Relaxed structures: In0.375Al0.25Ga0.375Sb/In0.1875Ga0.8125Sb on GaSb(110)

Each layer is strained to the substrate's lattice, and an alloy is one quasirandom cell.

Bulk In0.375Al0.25Ga0.375Sb, strained in its (110) plane (4 Al, 6 Ga, 6 In and 16 Sb atoms), relaxed in r2SCAN+rVV10:
32
Lattice="8.6394 0 0 0 12.218 0 0 0 9.0493" pbc="T T T"
Sb 6.381 4.509 1.119
Sb 2.258 4.668 1.133
Ga 4.365 6.175 1.126
In 8.597 6.186 1.133
Sb 2.159 10.503 1.115
Sb 6.478 10.46 1.116
In 4.344 12.203 1.124
In 8.612 12.199 1.12
Sb 8.556 1.578 3.392
In 2.195 3.129 3.429
Al 6.442 3.126 3.42
Sb 4.337 7.58 3.391
Al 2.193 9.136 3.421
Al 6.453 9.137 3.419
Sb 4.403 1.47 3.493
Sb 8.63 7.68 3.501
Sb 6.473 4.611 5.666
Sb 2.157 4.769 5.659
Ga 4.356 6.181 5.658
Ga 8.596 6.18 5.663
Sb 2.253 10.603 5.669
Sb 6.388 10.56 5.665
Al 4.348 12.19 5.669
In 8.617 12.196 5.664
Sb 4.409 1.493 7.825
Sb 8.63 7.686 7.82
Sb 8.548 1.598 7.917
In 2.193 3.136 7.888
Ga 6.442 3.134 7.888
Sb 4.335 7.59 7.917
Ga 2.192 9.127 7.886
Ga 6.452 9.129 7.885

A superlattice of the two layers (8 Al, 38 Ga, 18 In and 64 Sb atoms), relaxed in r2SCAN:
128
Lattice="8.6394 0 0 0 12.218 0 0 0 35.7467" pbc="T T T"
Sb 2.249 4.578 0.981
In 4.331 0.006 1.114
In 8.627 0.007 1.105
Sb 6.382 4.498 1.138
Ga 4.337 6.136 1.121
In 8.616 6.149 1.14
Sb 6.482 10.493 1.114
Sb 2.157 10.512 1.164
Sb 8.555 1.584 3.387
In 2.198 3.132 3.357
Al 6.437 3.121 3.432
Sb 4.325 7.551 3.379
Al 2.193 9.119 3.44
Al 6.446 9.116 3.392
Sb 4.402 1.467 3.501
Sb 8.633 7.66 3.495
Sb 2.156 4.753 5.616
Sb 6.384 10.538 5.643
In 8.611 12.18 5.64
Sb 6.47 4.606 5.671
Ga 4.35 6.17 5.651
Ga 8.596 6.17 5.665
Sb 2.251 10.594 5.673
Al 4.348 12.177 5.67
Sb 4.411 1.474 7.833
Sb 8.631 7.676 7.822
Sb 8.547 1.582 7.892
In 2.194 3.119 7.856
Ga 6.442 3.119 7.882
Sb 4.332 7.588 7.897
Ga 2.19 9.123 7.887
Ga 6.452 9.122 7.876
Ga 4.36 6.158 10.136
Sb 6.376 4.497 10.155
Sb 2.259 4.644 10.165
In 8.598 6.164 10.177
Sb 2.158 10.501 10.159
Sb 6.48 10.454 10.16
In 4.345 12.2 10.198
In 8.611 12.197 10.153
Sb 8.554 1.593 12.411
Sb 4.335 7.563 12.388
Al 2.191 9.112 12.443
In 2.197 3.138 12.493
Al 6.439 3.13 12.461
Al 6.456 9.11 12.45
Sb 4.405 1.475 12.573
Sb 8.633 7.648 12.55
Ga 4.357 6.173 14.644
Sb 6.467 4.594 14.717
Ga 8.596 6.172 14.736
Sb 6.39 10.549 14.684
Sb 2.25 10.608 14.66
Al 4.351 12.18 14.744
In 8.612 12.182 14.653
Sb 2.165 4.753 14.757
Sb 4.327 7.646 16.835
Sb 8.554 1.553 16.915
Ga 6.438 3.061 16.91
Sb 8.635 7.717 16.878
Ga 2.194 9.178 16.895
Ga 6.449 9.174 16.944
Sb 4.41 1.395 16.975
In 2.209 3.074 16.972
In 8.63 0 19.214
Sb 6.474 4.415 19.178
In 4.339 6.156 19.2
In 8.618 6.157 19.192
Sb 2.244 10.597 19.157
Sb 6.399 10.575 19.209
Ga 4.335 12.192 19.219
Sb 2.161 4.49 19.352
Sb 4.319 1.492 21.419
Ga 6.461 3.04 21.444
Ga 2.173 9.213 21.436
Sb 0.001 1.569 21.518
Ga 2.18 3.038 21.528
Sb 4.327 7.706 21.517
Sb 8.634 7.72 21.499
Ga 6.47 9.213 21.482
Ga 0.001 0.025 23.633
Ga 4.319 0.025 23.614
Sb 6.466 4.603 23.604
Ga 0 6.129 23.611
Ga 4.321 6.13 23.618
Sb 2.161 10.738 23.609
Sb 6.479 10.748 23.633
Sb 2.174 4.607 23.657
Sb 0.001 1.586 25.736
Sb 4.323 7.68 25.739
Sb 8.638 7.71 25.73
Sb 4.319 1.503 25.804
Ga 2.181 3.052 25.799
Ga 6.458 3.053 25.772
Ga 2.178 9.201 25.771
Ga 6.464 9.203 25.78
In -0.001 0.021 28.041
Ga 4.321 0.002 28.011
Sb 2.159 4.427 28.041
Sb 6.481 4.417 28.039
In 8.637 6.144 28.035
Sb 2.244 10.609 28.031
Sb 6.396 10.61 28.032
In 4.323 6.141 28.072
Sb 4.318 1.486 30.224
Ga 2.181 3.034 30.271
Ga 6.459 3.034 30.292
Sb 8.638 7.738 30.321
Ga 2.178 9.226 30.305
Ga 6.463 9.228 30.299
Sb 0.002 1.564 30.361
Sb 4.322 7.705 30.389
Ga 4.318 0.025 32.42
Sb 2.169 4.622 32.387
Sb 6.472 4.618 32.431
Ga 0 6.134 32.414
Ga 0.003 0.03 32.491
Ga 4.32 6.134 32.499
Sb 2.166 10.73 32.492
Sb 6.475 10.743 32.47
Sb 4.319 1.585 34.541
Ga 2.178 3.11 34.547
Sb 8.635 7.677 34.549
Sb 0.003 1.622 34.584
Ga 6.463 3.109 34.614
Ga 2.176 9.152 34.635
Ga 6.466 9.154 34.588
Sb 4.329 7.624 34.673
